Relaxed structures: amorphous As27Si8Te40Se25

A learned potential made each cell by melting and quenching, and DFT then relaxed it at 0 K.

A cell of the glass, with its volume free (As26Se24Si8Te39), relaxed in r2SCAN+rVV10:
97
Lattice="14.5972 0 0 0 14.5972 0 0 0 14.5972" pbc="T T T"
Te 2.786 5.223 0.102
As 10.089 4.405 0.513
Te 2.306 9.98 0.673
Te 12.004 11.219 0.67
Te 12.535 5.195 1.05
Si 8.102 9.894 1.236
Te 13.279 13.662 1.514
Se 6.807 6.124 1.703
Se 5.842 9.747 1.732
Si 5.688 12.046 1.768
As 9.199 6.283 1.926
Te 0.458 1.714 2.094
Te 3.336 12.852 2.239
Te 1.227 6.536 2.337
Te 9.854 2.502 2.466
Te 7.076 2.329 2.558
Se 4.06 4.04 2.824
Te 13.288 9.363 2.895
Te 12.925 3.284 3.112
Se 9.318 9.911 3.169
Se 7.017 13.036 3.372
As 6.284 4.693 3.568
Te 0.207 11.548 3.671
Si 2.981 5.76 3.906
As 10.928 13.174 4.011
Te 4.019 0.211 4.186
As 3.115 9.186 4.548
Si 8.014 11.283 4.463
Te 1.377 0.713 4.603
Se 4.579 7.226 4.651
Te 11.086 5.484 4.866
Se 14.297 7.838 4.862
Te 11.304 0.937 5.11
As 12.775 12.016 5.296
Se 6.695 9.83 5.647
Se 1.903 4.913 5.745
As 4.543 10.89 5.796
Se 9.511 12.24 5.856
Te 8.699 6.167 6.041
As 7.854 3.693 6.385
As 13.247 5.132 6.354
As 13.544 14.074 6.354
Te 12.691 8.714 6.715
As 1.88 8.871 6.675
Se 7.014 0.412 6.809
As 2.659 6.586 7.311
Te 1.009 12.383 7.353
Te 13.278 2.847 7.637
Te 4.011 2.698 7.711
Te 5.865 4.717 7.808
As 9.189 0.462 7.881
As 3.765 10.023 8.037
Te 9.529 3.035 8.294
As 12.857 6.635 8.252
Si 5.573 0.873 8.508
Te 12.078 13.609 8.475
Te 5.839 8.507 8.576
Se 10.04 9.71 8.652
Se 4.185 13.652 8.686
Te 0.765 6.326 9.128
Se 1.093 0.898 9.373
As 14.331 12.628 9.616
Se 9.333 6.209 9.693
Se 7.556 12.41 9.702
Se 13.813 10.271 9.774
As 13.266 3.72 10.123
Si 9.209 11.029 10.349
As 8.583 14.548 10.258
Si 9.863 8.267 10.422
Se 6.608 1.261 10.514
Te 4.392 7.039 10.474
As 3.087 0.13 10.553
As 0.971 2.896 10.763
Te 11.626 2.053 11.306
Te 4.277 10.993 11.494
Se 10.882 12.081 11.519
Se 8.225 9.381 11.593
Si 12.452 10.364 11.581
Te 2.023 12.557 11.722
Se 11.76 8.181 11.754
Te 9.784 5.112 12.012
As 1.573 8.382 12.1
As 13.383 0.346 12.315
Te 7.085 4.233 12.351
Se 1.428 6.012 12.621
Te 4.073 3.297 12.688
Te 5.973 6.7 12.719
Se 0.47 1.98 12.925
As 3.687 9.065 13.219
As 13.805 11.115 13.371
As 0.187 8.96 14.105
As 6.278 12.531 14.106
Te 4.056 1.047 14.282
Te 11.835 0.714 14.404
Te 9.17 8.01 14.536
Te 6.766 0.502 14.565
Se 8.528 11.772 14.557

A cell of the glass, with its volume free (As28Se26Si8Te41), relaxed in r2SCAN+rVV10:
103
Lattice="14.8987 0 0 0 14.8987 0 0 0 14.8987" pbc="T T T"
Se 3.232 6.922 0.148
Te 1.151 8.508 0.539
As 6.377 11.477 0.537
Te 13.256 10.077 0.588
Te 13.328 0.833 0.731
Te 6.336 4.767 0.878
As 5.996 2.162 1.036
Se 9.975 13.817 1.068
Te 9.863 2.483 1.301
Se 0.72 4.433 1.261
Se 6.113 13.904 1.322
Te 2.007 13.656 1.368
As 2.977 5.145 1.746
Te 13.013 6.713 2.169
Se 9.008 8.778 2.281
As 0.484 0.723 2.376
Si 4.224 14.381 2.456
Se 4.172 1.791 2.647
As 7.745 2.379 2.816
Te 13.753 11.481 3.064
Se 5.274 8.183 3.212
As 7.368 4.841 3.316
Te 1.549 11.156 3.537
Te 10.936 5.483 3.552
Se 2.4 6.421 3.749
Si 7.344 8.986 3.828
Se 7.135 11.262 4.033
Si 10.018 7.783 4.114
Te 13.638 14.568 4.058
As 7.874 0.246 4.381
As 0.657 3.23 4.688
Si 4.518 6.56 4.675
As 4.783 11.421 4.662
Se 4.551 13.853 4.708
Te 13.132 2.367 4.828
Se 5.473 4.49 4.783
Se 11.757 8.933 4.918
Se 10.157 0.615 5.075
Se 8.178 7.706 5.526
Te 14.877 5.613 5.592
Te 1.503 9.313 5.563
Se 9.142 4.017 6.355
Se 7.043 0.964 6.5
Te 10.387 10.736 6.534
Si 9.197 1.772 6.803
Te 1.867 1.96 6.772
Te 1.752 13.711 6.842
Te 4.273 7.345 7.043
Te 12.656 5.24 7.191
As 13.553 11.295 7.168
Te 5.007 10.807 7.255
Te 1.305 11.007 7.805
As 10.936 8.725 8.131
Te 3.415 4.956 8.224
As 14.672 1.66 8.327
As 5.488 13.12 8.344
Se 13.329 9.254 8.425
Si 8.578 4.503 8.562
Te 9.526 12.671 8.74
Te 8.004 6.878 8.911
Te 13 13.226 8.865
Te 10.361 1.336 8.973
Se 6.74 3.29 9.149
As 0.512 14.295 9.086
Te 14.03 6.273 9.363
As 10.618 3.863 9.659
As 7.226 12.491 9.987
Se 3.826 1.698 10.112
Se 3.955 12.802 10.248
As 0.788 2.767 10.354
Te 10.037 9.836 10.36
Te 4.106 5.761 10.7
Se 7.044 14.831 10.731
As 6.635 4.783 11.029
Te 5.955 9.448 11.008
As 14.585 10.526 11.133
Si 4.782 14.729 11.099
Te 13.728 4.3 11.234
Te 1.68 8.774 11.2
Te 9.568 7.128 11.459
Te 0.179 0.743 11.949
Te 9.848 3.791 12.206
Si 4.069 2.309 12.322
Te 13.13 8.803 12.576
Se 6.197 2.997 12.713
As 7.963 9.805 12.652
Te 11.604 12.565 12.713
Te 10.916 1.186 12.82
Se 0.587 12.021 12.854
Se 2.552 3.833 13.074
As 0.384 7.4 13.162
As 4.432 9.073 13.159
Se 4.063 0.201 13.251
As 7.751 12.199 13.476
As 14.219 2.435 13.783
Se 10.205 7.317 14.135
Te 4.095 11.503 14.162
As 13.69 12.458 14.362
Te 12.324 5.931 14.507
Te 6.603 8.47 14.524
As 8.967 0.605 14.564
As 9.935 11.804 14.642
As 1.53 2.544 14.873

A cell of the glass, with its volume free (As26Se24Si8Te39), relaxed in r2SCAN+rVV10:
97
Lattice="14.569 0 0 0 14.569 0 0 0 14.569" pbc="T T T"
Te 1.979 1.381 0.015
Si 4.926 9.933 0.092
As 0.511 7.607 0.176
Se 11.592 9.177 0.343
Se 14.539 11.489 0.89
Te 12.456 4.458 1.004
Se 5.258 4.065 1.143
As 8.359 12.201 1.141
Te 12.867 14.292 1.157
Te 7.441 8.29 1.275
Si 2.035 10.688 1.445
As 9.517 14.446 1.379
Te 5.102 14.022 1.474
As 2.149 8.318 1.886
Te 8.358 2.066 2.139
As 5.637 9.923 2.348
Te 0.777 1.057 2.435
Te 10.732 6.121 2.414
As 3.363 4.673 2.566
Se 10.206 11.55 2.568
Te 14.555 5.014 2.773
As 6.567 12.279 2.826
As 5.884 1.462 3.04
Te 7.154 6.128 3.067
Se 2.654 11.661 3.428
Se 12.079 0.307 3.516
Se 0.042 8.807 3.578
As 9.949 13.737 3.644
Te 3.074 2.297 3.777
As 11.002 4.102 4.035
Te 4.542 6.014 4.55
Si 1.091 10.453 4.65
As 13.176 4.952 4.975
Te 8.601 7.281 5.159
Te 6.278 0.044 5.251
Se 14.247 12.169 5.325
Se 12.079 9.049 5.504
Te 1.865 5.685 5.723
Se 8.052 11.067 5.712
Te 13.921 2.55 5.77
Te 9.566 4.845 6.131
Te 5.646 10.254 6.159
Se 2.112 9.572 6.495
Si 12.835 10.904 6.603
As 2.965 1.685 6.702
Te 5.533 2.461 6.713
Se 11.04 12.358 6.912
Te 11.534 2.275 7.168
Si 9.462 10.77 7.487
As 1.825 3.819 7.551
Te 10.681 8.551 7.643
Te 4.662 12.418 7.594
Te 8.601 0.16 8.104
Te 4.166 7.2 8.068
As 1.359 11.251 8.118
Se 14.295 0.004 8.414
Se 13.731 10.352 8.628
Te 12.812 4.634 8.887
Se 3.414 0.444 8.959
Te 4.074 4.574 8.989
Se 7.914 6.498 8.998
As 6.479 1.376 9.115
As 6.32 8.296 9.175
Se 8.013 3.175 9.544
Se 8.478 11.176 9.522
Si 1.379 0.476 9.903
As 12.607 0.735 9.939
Se 2.241 10.044 9.994
Te 4.47 11.361 10.133
As 10.456 12.308 10.413
As 6.705 5.012 10.453
As 9.555 0.106 10.603
Se 1.298 2.613 10.658
As 13.501 2.923 10.853
Te 10.597 4.254 10.929
Te 13.83 6.426 10.954
Te 10.109 8.242 11.327
Te 5.49 7.926 11.705
Te 1.183 13.422 11.794
Te 7.28 14.163 11.877
As 13.21 13.989 12.063
Te 4.942 2.505 12.204
Se 13.602 10.038 12.161
As 11.637 6.278 12.347
Si 11.386 9.857 12.732
Se 10.201 11.834 12.762
Te 7.506 5.67 13.005
Se 2.165 7.978 12.985
Te 6.813 10.102 12.95
Te 9.149 3.462 13.428
As 6.986 1.627 13.566
Te 12.628 1.563 13.572
As 4.221 4.688 13.591
Te 1.674 4.101 14.068
Se 3.348 11.543 14.311
Si 13.803 9.603 14.403
As 3.977 7.747 14.556

A cell of the glass, with its volume free (As28Se26Si8Te41), relaxed in r2SCAN+rVV10:
103
Lattice="14.9742 0 0 0 14.9742 0 0 0 14.9742" pbc="T T T"
Si 3.177 5.497 0.017
As 11.019 4.074 0.054
Se 6.083 10.112 0.574
Se 2.637 12.756 0.551
Te 5.388 0.682 0.724
Se 12.46 5.772 0.869
Se 11.25 9.16 0.885
As 6.915 13.538 0.858
As 4.941 8.137 1.449
Se 14.014 11.578 1.401
As 8.656 6.883 1.456
Te 2.365 8.783 1.518
Se 9.803 12.15 1.564
Te 1.802 1.422 1.769
Se 13.094 2.005 1.767
As 0.421 3.753 1.877
As 9.002 14.452 1.856
Si 12.978 9.729 2.233
As 11.016 7.154 2.267
Te 10.15 3.166 2.397
Te 2.797 5.199 2.483
Se 14.321 7.863 2.561
Te 7.838 4.724 2.657
Si 6.412 10.68 2.761
Se 6.432 12.917 3.161
Se 8.172 9.502 3.724
Te 0.529 14.948 3.865
Se 4.698 9.873 4.049
As 13.549 1.792 4.066
Se 0.05 3.773 4.219
Se 12.469 10.096 4.43
Te 11.801 13.804 4.387
Te 4.407 2.133 4.614
Si 14.26 8.661 4.708
Te 12.145 5.301 4.986
Se 1.241 9.839 5.006
Si 6.477 8.897 5.119
Se 6.02 6.648 5.18
Te 3.405 12.983 5.61
Te 9.648 6.513 5.745
Te 9.333 13.857 5.675
Te 5.318 0.176 6.352
Te 14.025 6.817 6.435
Te 3.113 3.614 6.492
Te 13.726 13.905 6.467
As 4.248 6.804 6.849
Te 9.828 10.944 6.757
Se 11.135 1.85 7.152
Se 6.658 9.828 7.195
Si 0.887 10.468 7.182
As 4.303 9.3 7.279
Se 6.868 2.554 7.357
Te 10.851 8.271 7.541
Te 13.513 11.33 7.535
Se 14.624 2.603 7.742
As 2.619 12.025 7.869
As 9.647 0.194 8.037
As 2.516 0.763 8.392
As 5.1 3.627 8.424
As 5.973 6.059 8.416
Te 0.968 8.498 8.744
Te 10.967 4.944 8.846
As 12.748 1.643 8.925
Te 0.854 13.739 8.935
As 9.294 11.881 9.196
Te 5.993 13.554 9.264
Te 11.226 13.648 9.526
As 9.023 8.145 9.596
As 0.821 1.969 9.773
Te 3.931 9.311 9.863
Te 12.953 9.416 10.175
Te 8.485 1.997 10.254
Te 4.313 0.483 10.373
Te 1.932 4.259 10.403
As 12.387 3.537 10.485
As 10.348 10.042 10.505
Te 4.772 6.705 10.677
Te 6.127 11.172 10.75
As 10.145 6.342 10.899
Te 7.127 4.289 11.3
As 2.329 11.993 11.807
Te 10.645 2.173 11.945
Te 12.269 7.483 12.025
Se 7.584 8.679 12.141
Te 14.779 12.258 12.53
Te 8.501 12.452 12.795
Se 2.108 0.42 12.892
Si 1.545 4.063 12.908
As 9.392 9.977 12.854
Se 3.022 9.996 12.966
Te 6.439 0.769 13.133
As 3.544 13.499 13.393
Te 14.472 2.649 13.507
Se 1.303 6.17 13.799
Te 7.339 3.352 13.876
Se 3.446 3.423 14.009
Te 9.241 5.81 14.142
Se 5.026 6.738 14.426
As 14.676 10.371 14.356
As 10.657 12.844 14.376
As 0.416 0.432 14.616
Se 10.291 0.185 14.91
Si 2.005 10.637 14.876

A cell of the glass, with its volume free (As26Se24Si8Te39), relaxed in r2SCAN+rVV10:
97
Lattice="14.672 0 0 0 14.672 0 0 0 14.672" pbc="T T T"
Te 9.659 3.653 0.02
As 1.254 5.317 0.205
Te 14.391 3.192 0.423
Te 0.172 12.931 0.527
Te 12.351 7.215 0.758
Te 8.694 7.164 0.885
Se 5.893 10.205 0.862
Te 13.525 10.586 0.982
Se 9.745 0.026 1.135
Te 6.429 5.592 1.069
Se 3.297 0.273 1.312
Se 9.51 11.01 1.339
Se 6.552 2.072 1.507
Se 2.949 4.828 1.943
As 14.409 6.268 1.992
Se 1.207 8.134 2.379
Si 5.195 0.581 2.532
Se 6.374 13.374 3.099
Si 2.634 6.635 3.339
Se 3.017 11.429 3.344
Te 13.151 1.39 3.56
Te 1.263 1.867 3.63
Se 9.039 4.392 3.596
As 10.202 6.562 3.801
Se 4.55 7.847 3.761
Se 11.05 12.875 4.082
As 13.419 13.528 4.194
Te 12.411 9.292 4.296
Se 4.559 1.744 4.392
Si 4.689 12.611 4.439
Si 3.608 9.713 4.764
Te 12.23 5.387 5.021
As 1.516 14.32 5.017
Se 1.909 5.54 5.2
Si 11.478 11.228 5.612
Te 8.522 7.334 5.717
As 3.873 14.521 5.703
Si 8.493 4.824 5.793
Se 1.704 9.267 5.923
Te 5.456 10.82 6.062
Se 6.61 3.845 6.546
Te 13.002 7.619 6.453
As 12.998 14.159 6.542
Se 9.436 10.983 6.557
Te 8.309 0.535 6.758
As 2.19 7.168 6.995
Te 4.83 7.156 7.135
As 0.632 0.295 7.218
Se 10.033 3.981 7.249
Se 13.026 11.792 7.202
Te 13.926 4.242 8.057
Te 1.559 12.648 8.108
As 8.11 2.742 8.159
As 10.012 9.32 8.26
Te 3.139 3.091 8.646
As 9.483 13.775 8.656
As 3.916 13.631 8.791
Te 7.259 12.405 8.884
As 14.526 9.02 9.372
As 12.08 2.977 9.528
Te 7.862 6.411 9.548
Te 7.712 9.563 9.565
Te 5.156 6.745 9.923
Te 2.348 9.699 9.928
Te 13.05 0.573 9.977
As 0.963 3.784 9.988
Te 3.246 0.969 10.42
Te 10.731 10.435 10.537
Se 1.776 5.991 10.592
Te 9.359 0.849 10.675
Te 6.469 0.912 10.668
Te 13.502 10.926 10.816
As 14.305 7.054 10.948
Te 4.61 12.094 10.854
Te 11.249 6.117 11.574
As 2.078 11.712 11.592
Te 12.718 3.815 11.913
Te 8.838 4.72 12.089
As 14.397 14.625 12.176
As 6.486 2.815 12.518
Te 4.164 3.916 12.938
Se 0.449 8.084 12.968
Te 8.404 8.429 13.127
Se 8.045 12.35 13.107
Se 11.525 12.867 13.133
As 5.65 6.098 13.282
Te 1.28 1.656 13.358
As 4.869 9.672 13.395
As 13.001 9.036 13.521
Se 3.784 7.567 13.735
As 10.353 1.369 13.87
Te 4.592 14.107 13.91
Te 2.614 10.881 14.028
As 6.772 0.927 14.069
As 12.892 14.546 14.149
Si 7.877 10.511 14.484
Si 9.749 12.783 14.578

A cell of the glass, with its volume free (As28Se26Si8Te41), relaxed in r2SCAN+rVV10:
103
Lattice="14.9142 0 0 0 14.9142 0 0 0 14.9142" pbc="T T T"
Si 13.7 7.18 0.204
Se 9.767 1.397 0.36
Se 9.931 4.909 0.39
Si 8.402 3.215 0.609
Te 0.276 9.138 0.711
Te 4.248 9.725 0.708
As 5.175 7.231 0.935
As 5.775 13.003 0.875
Te 0.402 14.74 0.999
Si 14.326 4.458 1.152
Te 6.939 10.66 1.229
Se 12.962 2.635 1.278
Te 10 11.687 1.252
Te 2.086 12.666 1.716
Se 1.384 3.654 1.943
Se 4.956 4.081 1.939
Se 13.337 6.209 2.261
Se 6.943 14.495 2.304
As 11.107 9.592 2.385
Te 7.195 3.236 2.84
Te 8.873 8.343 3.054
Te 2.355 7.504 3.335
Te 10.108 13.76 3.459
Te 14.602 0.681 3.649
As 12.482 12.522 3.711
Te 3.747 0.888 3.911
Se 4.477 12.189 4.117
As 2.342 13.586 4.173
As 1.644 3.98 4.346
Te 14.057 9.368 4.339
Te 10.251 6.392 4.41
As 5.953 14.065 4.493
Te 6.227 6.683 4.57
As 11.67 10.418 4.708
As 0.603 6.135 4.847
Te 7.869 11.811 4.911
Te 4.264 8.603 5.016
Te 10.053 0.949 5.557
Te 13.527 13.648 5.839
Te 14.902 2.524 5.996
As 0.593 10.708 6.107
Te 3.198 1.2 6.751
Te 7.101 4.04 6.771
Se 1.965 5.592 6.801
Te 13.109 4.469 6.883
Te 9.717 7.249 6.947
Te 6.036 10.862 6.92
As 9.558 12.169 6.926
As 7.122 6.672 7.084
Te 5.885 0.842 7.386
As 1.513 8.803 7.462
Te 13.522 11.401 7.63
Te 8.88 14.646 7.688
Si 0.08 5.65 8.135
Te 2.67 12.494 8.144
Se 14.329 7.852 8.261
As 8.197 10.667 8.446
Te 4.586 5.079 8.871
Te 0.576 14.189 9.09
As 7.731 3.184 9.196
As 2.12 10.257 9.431
Se 10.016 3.778 9.537
Te 4.597 9.346 9.519
Te 11.61 13.473 9.504
Te 2.5 1.198 9.814
Se 13.581 1.864 9.787
As 4.603 14.434 9.941
Te 8.019 7.037 10.183
Te 0.662 4.502 10.302
Te 2.679 6.488 10.397
Se 11.953 6.455 10.42
Te 7.439 12.288 10.377
As 6.515 4.891 10.618
As 13.301 12.251 11.124
As 10.464 0.146 11.191
Se 5.949 1.163 11.235
Se 10.896 9.788 11.152
As 9.903 5.481 11.25
As 12.704 1.189 11.823
Se 14.543 8.525 11.754
Si 12.288 8.151 11.913
Se 3.983 13.299 12.114
As 4.72 9.688 12.212
Te 7.276 10.388 12.324
As 5.26 7.238 12.473
As 14.489 13.92 12.527
Se 11.888 3.359 12.623
As 11.665 11.488 12.829
Se 10.279 13.512 13.028
Si 5.248 0.008 13.063
Te 1.318 11.881 13.053
As 14.272 10.228 13.468
Se 3.324 4.377 13.635
Se 6.946 3.296 13.769
Se 14.679 5.429 14.023
Se 7.1 14.031 14.017
As 3.436 6.794 14.096
Se 11.703 7.815 14.128
Se 6.963 7.302 14.223
Se 3.915 1.102 14.603
Si 4.886 3.184 14.744
Te 12.929 13.819 14.714
Si 11.232 3.091 14.777
